Relaxed point defects in CaSi2RuCo (P4/nmm)

Each is one defect in a periodic cell, named by the atoms that it adds and removes. Nearby atoms may have rearranged, and its site needn't be the most stable one. Unless it was free, the lattice is the bulk crystal's, which may come from another functional.

One Ca vacancy (Ca15Co16Ru16Si32, net moment 0.1 μB), relaxed in r2SCAN:
79
Lattice="-8.1749 -8.1749 0 0 8.1749 9.3968 -16.3499 16.3499 18.7936" pbc="T T T"
Si -5.079 -1.056 3.42
Si -9.239 -5.071 3.497
Ru -7.155 -1.075 4.642
Ru -5.06 1.02 4.642
Ru -9.217 -3.048 4.734
Ru -3.087 3.082 4.734
Si -7.155 1.02 5.662
Si -3.068 5.108 6.023
Ca -9.148 -0.972 7.035
Ca -9.148 3.013 7.035
Ca -5.163 3.013 7.035
Ca -13.257 -1.053 7.051
Co -11.463 1.02 8.435
Co -7.155 5.329 8.436
Co -3.068 5.108 8.576
Co -7.155 1.02 9.174
Si -9.431 1.02 9.345
Si -7.155 3.296 9.345
Si -13.513 1.021 9.38
Si -7.155 7.381 9.378
Si -10.936 3.023 9.495
Si -9.159 4.802 9.495
Si -5.153 4.802 9.495
Si -2.762 7.192 9.495
Co -13.136 3.215 10.18
Co -9.348 7.002 10.181
Co -4.962 7.001 10.18
Co -8.896 2.761 10.629
Ca -15.33 5.017 11.72
Ca -11.243 5.108 11.747
Ca -7.155 5.199 11.72
Ca -11.152 9.195 11.72
Ca -3.159 9.195 11.72
Ca -7.155 9.196 11.8
Si -17.407 3.097 12.817
Si -13.254 3.097 12.817
Si -9.232 7.119 12.817
Si -13.247 7.112 12.894
Ru -15.33 7.123 13.981
Ru -13.258 9.195 13.981
Ru -9.251 9.195 14.039
Ru -7.155 11.291 14.039
Ru -17.392 5.089 14.131
Ru -13.268 5.089 14.131
Ru -11.224 7.133 14.13
Ru -11.224 11.257 14.13
Si -15.331 9.195 15.091
Si -11.297 9.195 15.338
Si -7.155 13.338 15.339
Si -11.243 13.282 15.42
Ca -17.404 7.122 16.448
Ca -13.258 11.268 16.447
Co -15.329 9.197 17.455
Co -19.197 9.195 17.833
Co -15.33 13.063 17.832
Co -11.245 13.281 17.973
Si -21.229 9.195 18.742
Si -15.33 15.095 18.742
Si -17.145 9.196 18.775
Si -15.33 11.012 18.777
Si -19.724 11.198 18.892
Si -17.333 13.589 18.892
Si -13.328 13.589 18.892
Si -11.549 15.367 18.892
Co -17.524 11.389 19.577
Co -21.765 10.936 20.025
Co -17.071 15.63 20.026
Co -13.59 15.63 20.025
Ca -19.418 13.283 21.144
Si -21.422 11.278 22.291
Si -17.414 15.287 22.291
Ru -17.402 17.37 23.378
Ru -15.33 19.442 23.378
Ru -21.444 13.301 23.527
Ru -19.437 15.308 23.528
Si -19.363 17.37 24.736
Si -15.33 21.403 24.735
Ca -21.513 15.378 25.828
Ca -17.404 19.443 25.844

One Co vacancy (Ca16Co15Ru16Si32), relaxed in r2SCAN:
79
Lattice="-8.1749 -8.1749 0 0 8.1749 9.3968 -16.3499 16.3499 18.7936" pbc="T T T"
Ca -7.153 -3.098 2.39
Ca -3.033 1.022 2.39
Si -5.1 -1.031 3.414
Si -9.229 -5.078 3.508
Ru -7.153 -1.016 4.641
Ru -5.115 1.022 4.641
Ru -9.215 -3.046 4.713
Ru -3.085 3.084 4.713
Si -7.153 1.022 5.865
Si -3.066 5.109 5.985
Ca -9.182 -1.007 7.034
Ca -9.182 3.051 7.034
Ca -5.124 3.051 7.034
Ca -13.28 -1.026 7.091
Co -11.183 1.022 8.205
Co -7.153 5.052 8.205
Co -7.153 1.022 8.279
Co -3.066 5.109 8.424
Si -9.224 1.022 9.356
Si -11.124 2.988 9.436
Si -7.153 3.092 9.356
Si -9.119 4.993 9.436
Si -5.187 4.993 9.436
Si -2.95 7.231 9.436
Si -13.018 1.022 9.479
Si -7.153 6.887 9.479
Co -13.273 3.077 10.394
Co -9.208 7.142 10.394
Co -5.098 7.142 10.394
Co -9.116 2.985 10.557
Ca -7.153 9.197 11.57
Ca -11.241 5.109 11.696
Ca -15.328 5.142 11.787
Ca -11.273 9.197 11.787
Si -17.381 3.075 12.81
Si -13.275 3.075 12.81
Si -9.206 7.144 12.81
Si -13.252 7.121 12.905
Ru -9.191 9.197 14.038
Ru -7.153 11.235 14.038
Ru -17.39 5.09 14.11
Ru -13.266 5.09 14.11
Ru -15.328 7.129 14.056
Ru -11.221 7.135 14.11
Ru -13.26 9.197 14.056
Ru -11.221 11.259 14.11
Si -15.328 9.197 15.095
Si -11.233 9.197 15.274
Si -7.153 13.277 15.274
Si -11.241 13.284 15.382
Ca -17.376 7.149 16.488
Ca -17.376 11.245 16.488
Ca -13.28 11.245 16.488
Co -19.473 9.197 17.602
Co -15.328 13.342 17.602
Co -11.241 13.284 17.821
Si -21.432 9.197 18.753
Si -19.532 11.163 18.833
Si -17.294 13.4 18.833
Si -13.362 13.4 18.833
Si -15.328 15.301 18.753
Si -11.357 15.406 18.833
Si -17.638 9.197 18.876
Si -15.328 11.507 18.876
Co -17.383 11.252 19.79
Co -21.54 11.16 19.954
Co -17.291 15.409 19.954
Co -13.365 15.409 19.954
Ca -19.415 13.284 21.093
Ca -15.328 17.372 21.139
Si -21.427 11.272 22.301
Si -17.404 15.296 22.301
Ru -21.441 13.304 23.507
Ru -19.435 15.31 23.507
Ru -17.396 17.372 23.453
Ru -15.328 19.44 23.453
Si -23.503 13.292 24.671
Si -19.423 17.372 24.671
Ca -21.474 15.343 25.828

One Ru vacancy (Ca16Co16Ru15Si32), relaxed in r2SCAN:
79
Lattice="-8.1749 -8.1749 0 0 8.1749 9.3968 -16.3499 16.3499 18.7936" pbc="T T T"
Si -9.204 -5.105 3.447
Si -5.109 -1.035 3.435
Ru -9.197 -3.066 4.698
Ru -7.149 -1.018 4.698
Ru -5.109 1.022 4.698
Ru -3.069 3.062 4.698
Si -3.061 5.102 5.95
Si -7.166 1.022 5.962
Ca -9.149 -1.037 7.072
Ca -5.109 3.013 7.053
Ca -9.149 3.081 7.072
Co -11.395 1.022 8.171
Co -7.089 5.251 8.365
Co -3.13 5.251 8.365
Co -7.305 1.022 8.481
Si -9.45 1.022 9.335
Si -13.284 1.022 9.431
Si -11.142 2.938 9.414
Si -7.026 3.164 9.379
Si -9.197 5.109 9.397
Si -7.252 7.281 9.414
Si -2.967 7.281 9.414
Si -5.109 4.856 9.459
Co -13.284 3.217 10.313
Co -5.109 7.001 10.313
Co -9.055 3.001 10.428
Co -9.339 7.217 10.428
Ca -11.225 5.062 11.722
Ca -7.169 5.157 11.722
Ca -7.101 9.197 11.741
Ca -3.118 9.197 11.741
Ca -11.228 9.197 11.787
Si -17.365 3.07 12.844
Si -13.284 3.078 12.832
Si -9.19 7.149 12.844
Si -13.284 7.116 12.96
Ru -17.372 5.109 14.095
Ru -13.284 5.085 14.126
Ru -15.337 7.144 14.095
Ru -11.232 7.144 14.095
Ru -9.173 9.197 14.064
Ru -11.232 11.249 14.095
Ru -7.149 11.237 14.095
Si -15.366 9.197 15.231
Si -11.203 9.197 15.231
Si -11.236 13.291 15.346
Si -7.157 13.277 15.346
Ca -13.284 7.141 16.404
Ca -13.284 11.253 16.404
Ca -17.419 7.138 16.469
Co -15.173 9.197 17.568
Co -15.264 13.142 17.762
Co -11.305 13.142 17.762
Co -19.264 9.197 17.877
Si -17.119 9.197 18.732
Si -21.459 9.197 18.76
Si -15.426 11.113 18.811
Si -19.543 11.339 18.776
Si -17.372 13.284 18.794
Si -15.201 15.23 18.776
Si -11.368 15.23 18.776
Si -13.284 13.537 18.855
Co -17.514 11.176 19.825
Co -17.23 15.392 19.825
Co -21.459 11.086 20.02
Co -13.284 15.483 20.02
Ca -15.344 13.237 21.119
Ca -19.4 13.332 21.119
Ca -15.34 17.372 21.184
Si -17.379 15.324 22.241
Si -21.459 11.278 22.356
Ru -21.459 13.308 23.523
Ru -19.419 15.332 23.492
Ru -17.396 17.372 23.461
Ru -15.337 19.424 23.492
Si -15.332 21.466 24.743
Si -19.403 17.372 24.755
Ca -21.459 15.38 25.846
Ca -17.419 19.431 25.865

One Si vacancy (Ca16Co16Ru16Si31), relaxed in r2SCAN:
79
Lattice="-8.1749 -8.1749 0 0 8.1749 9.3968 -16.3499 16.3499 18.7936" pbc="T T T"
Ca -3.067 1.022 2.462
Si -9.197 -5.097 3.438
Si -5.109 -0.982 3.666
Ru -9.197 -3.066 4.698
Ru -7.189 -1.008 4.786
Ru -3.029 3.052 4.786
Ru -5.109 1.022 4.933
Si -3.054 5.109 5.959
Si -7.231 1.022 6.072
Ca -9.271 -1.041 7.068
Ca -5.109 3.026 7.193
Co -11.478 1.022 8.071
Co -7.089 5.173 8.389
Co -3.13 5.173 8.389
Co -7.591 1.022 8.57
Si -9.641 1.022 9.318
Si -13.284 1.022 9.397
Si -11.373 2.933 9.397
Si -7.213 3.126 9.397
Si -9.197 5.109 9.397
Si -7.021 7.286 9.397
Si -3.198 7.286 9.397
Si -5.109 5.553 9.476
Co -9.26 3.001 10.404
Co -9.133 7.217 10.404
Co -13.284 2.828 10.723
Co -5.109 7.391 10.723
Ca -15.347 5.035 11.725
Ca -11.221 5.035 11.725
Ca -7.172 5.184 11.725
Ca -7.152 9.197 11.859
Si -13.284 7.075 12.722
Si -17.372 3.078 12.834
Si -9.197 7.141 12.834
Si -5.109 11.201 13.063
Ru -13.284 9.197 13.86
Ru -15.314 7.117 14.008
Ru -11.254 7.117 14.008
Ru -11.254 11.277 14.008
Ru -17.372 5.109 14.095
Ru -13.284 5.104 14.136
Ru -9.202 9.197 14.055
Ru -7.189 11.227 14.182
Si -15.288 9.197 15.127
Si -11.28 9.197 15.127
Si -11.228 13.284 15.356
Si -7.165 13.284 15.356
Ca -13.284 7.154 16.331
Ca -13.284 11.239 16.331
Ca -17.298 7.134 16.465
Ca -17.298 11.26 16.465
Ca -9.271 11.26 16.465
Ca -21.459 7.192 16.589
Co -15.09 9.197 17.468
Co -15.264 13.221 17.786
Co -11.305 13.221 17.786
Co -18.977 9.197 17.967
Si -16.928 9.197 18.715
Si -15.195 11.108 18.794
Si -19.355 11.301 18.794
Si -17.372 13.284 18.794
Si -15.388 15.268 18.794
Si -11.18 15.268 18.794
Si -13.284 12.84 18.873
Co -21.459 11.679 19.621
Co -13.284 14.89 19.621
Co -17.308 11.176 19.801
Co -17.435 15.392 19.801
Ca -15.289 17.372 20.998
Ca -11.28 17.372 20.998
Ca -19.396 13.358 21.122
Si -21.459 11.319 22.118
Si -17.372 15.316 22.231
Ru -15.314 19.452 23.405
Ru -21.459 13.289 23.532
Ru -17.367 17.372 23.452
Ru -19.379 15.342 23.579
Si -15.34 21.459 24.753
Si -19.337 17.372 24.866
